Relaxed structures: Cmcm CaSO4(010) on P63mc CdS(11-20)

1 cell of CaSO4(010) on 1 of CdS(11-20), with [100] along [0001]; the film is strained by +3.1% and −2.7% in the plane and +0.2% along its normal. The learned potential PET-MAD placed the film on the substrate, for up to three pairs of terminations. DFT then relaxed up to 6 Å on each side of the interface, with the rest of the substrate held and the rest of the film rigid, and the same atoms of each slab alone.

The interface (12 Ca, 18 Cd, 48 O and 30 S atoms), relaxed in r2SCAN+rVV10:
108
Lattice="6.7608 0 0 0 7.1867 0 0 0 50.4" pbc="T T F"
S 0.743 2.268 7.019
S 4.123 4.918 7.023
Cd 3.047 2.802 7.638
Cd 6.428 4.382 7.637
Cd 6.753 1.165 9.141
Cd 3.371 6.02 9.144
S 4.187 1.238 9.241
S 0.806 5.948 9.24
S 0.809 2.373 11.262
Cd 3.357 2.417 11.334
S 4.19 4.813 11.264
Cd 6.738 4.767 11.334
Cd 0.003 1.198 13.36
S 4.223 1.198 13.36
S 0.842 5.989 13.36
Cd 3.383 5.989 13.36
S 0.842 2.396 15.434
Cd 3.383 2.396 15.434
Cd 0.003 4.791 15.434
S 4.223 4.791 15.434
Cd 0.003 1.198 17.509
S 4.223 1.198 17.509
S 0.842 5.989 17.509
Cd 3.383 5.989 17.509
Cd 0.007 4.704 19.504
S 4.239 4.684 19.462
Cd 3.367 2.313 19.627
S 0.818 2.305 19.698
Cd 3.381 5.91 21.487
S 0.86 5.973 21.528
S 4.222 1.095 21.706
Cd 0.005 1.143 21.87
Cd 6.701 4.455 23.253
S 4.234 4.599 23.389
Cd 3.212 2.374 23.628
S 0.768 2.254 24.069
O 6.393 6.068 25.03
O 2.036 6.105 25.056
O 4.033 1.311 25.852
Ca 4.189 5.983 25.875
S 0.839 6.058 25.895
O 4.182 3.675 26.296
O 0.824 4.819 26.726
O 0.784 0.028 26.819
S 4.125 2.354 26.913
Ca 0.753 2.394 27.042
O 5.315 2.127 27.774
O 2.956 2.256 27.829
O 2.986 5.996 28.068
O 5.351 5.981 28.08
Ca 0.785 5.976 28.941
S 4.163 5.959 28.96
O 0.764 1.177 29.243
O 0.755 3.559 29.218
O 4.152 4.742 29.801
O 4.16 7.132 29.863
Ca 4.144 2.333 30.086
S 0.763 2.371 30.105
O 1.944 2.377 30.994
O 6.344 2.379 30.993
O 1.944 5.972 31.155
O 6.344 5.973 31.155
S 0.764 5.97 32.044
Ca 4.144 5.969 32.032
O 4.145 1.172 32.345
O 4.145 3.58 32.343
O 0.767 4.767 32.901
O 0.762 7.174 32.904
Ca 0.764 2.377 33.215
S 4.145 2.377 33.202
O 2.964 2.379 34.09
O 5.325 2.377 34.091
O 2.963 5.973 34.252
O 5.324 5.972 34.252
Ca 0.763 5.969 35.129
S 4.145 5.97 35.141
O 0.764 1.172 35.442
O 0.764 3.58 35.44
O 4.147 4.767 35.999
O 4.142 7.174 36.001
S 0.765 2.377 36.299
Ca 4.144 2.377 36.312
O 1.944 2.377 37.188
O 6.344 2.379 37.188
O 1.944 5.972 37.349
O 6.344 5.973 37.349
S 0.764 5.97 38.231
Ca 4.143 5.972 38.279
O 4.147 1.182 38.52
O 4.146 3.574 38.52
O 0.762 4.777 39.107
O 0.764 7.161 39.111
S 4.145 2.378 39.387
Ca 0.762 2.376 39.456
O 2.963 2.378 40.277
O 5.324 2.376 40.28
O 2.961 5.962 40.55
O 5.321 5.973 40.54
Ca 0.76 5.968 41.221
S 4.145 5.966 41.464
O 0.768 1.17 41.66
O 0.766 3.584 41.658
O 4.155 4.755 42.292
O 4.141 7.176 42.295
Ca 4.138 2.372 42.444
S 0.762 2.378 42.554
O 1.981 2.381 43.373
O 6.297 2.377 43.362

The strained slab of Cmcm CaSO4(010) alone (12 Ca, 48 O and 12 S atoms), relaxed in r2SCAN+rVV10:
72
Lattice="6.7608 0 0 0 7.1867 0 0 0 32" pbc="T T F"
O 1.986 5.968 6.818
O 6.302 5.968 6.82
S 0.764 5.968 7.632
Ca 4.144 5.966 7.741
O 4.149 1.161 7.894
O 4.143 3.583 7.893
O 0.765 4.763 8.53
O 0.764 7.173 8.53
S 4.145 2.372 8.722
Ca 0.764 2.375 8.954
O 2.966 2.37 9.643
O 5.324 2.376 9.645
O 2.964 5.967 9.9
O 5.325 5.966 9.899
Ca 0.764 5.969 10.723
S 4.144 5.967 10.793
O 0.764 1.185 11.061
O 0.765 3.566 11.059
O 4.144 4.772 11.661
O 4.145 7.163 11.66
S 0.764 2.377 11.94
Ca 4.145 2.374 11.899
O 1.945 2.377 12.823
O 6.345 2.378 12.822
O 1.944 5.971 12.984
O 6.344 5.971 12.984
S 0.765 5.969 13.872
Ca 4.144 5.968 13.861
O 4.145 1.171 14.173
O 4.145 3.579 14.171
O 0.767 4.766 14.73
O 0.762 7.173 14.732
Ca 0.764 2.376 15.043
S 4.146 2.377 15.031
O 2.964 2.378 15.919
O 5.325 2.377 15.92
O 2.964 5.971 16.081
O 5.325 5.971 16.081
Ca 0.764 5.968 16.958
S 4.145 5.969 16.969
O 0.765 1.171 17.27
O 0.765 3.579 17.268
O 4.148 4.766 17.827
O 4.143 7.173 17.829
S 0.765 2.377 18.128
Ca 4.144 2.376 18.14
O 1.945 2.377 19.017
O 6.345 2.378 19.016
O 1.944 5.971 19.178
O 6.344 5.971 19.178
S 0.764 5.969 20.059
Ca 4.144 5.971 20.107
O 4.147 1.181 20.348
O 4.146 3.573 20.348
O 0.762 4.776 20.936
O 0.764 7.16 20.939
S 4.145 2.377 21.215
Ca 0.762 2.375 21.284
O 2.964 2.377 22.105
O 5.324 2.375 22.108
O 2.962 5.961 22.378
O 5.321 5.972 22.369
Ca 0.76 5.967 23.049
S 4.145 5.965 23.293
O 0.769 1.169 23.488
O 0.766 3.583 23.487
O 4.156 4.754 24.121
O 4.142 7.176 24.123
Ca 4.139 2.371 24.272
S 0.762 2.377 24.383
O 1.981 2.38 25.201
O 6.297 2.376 25.191
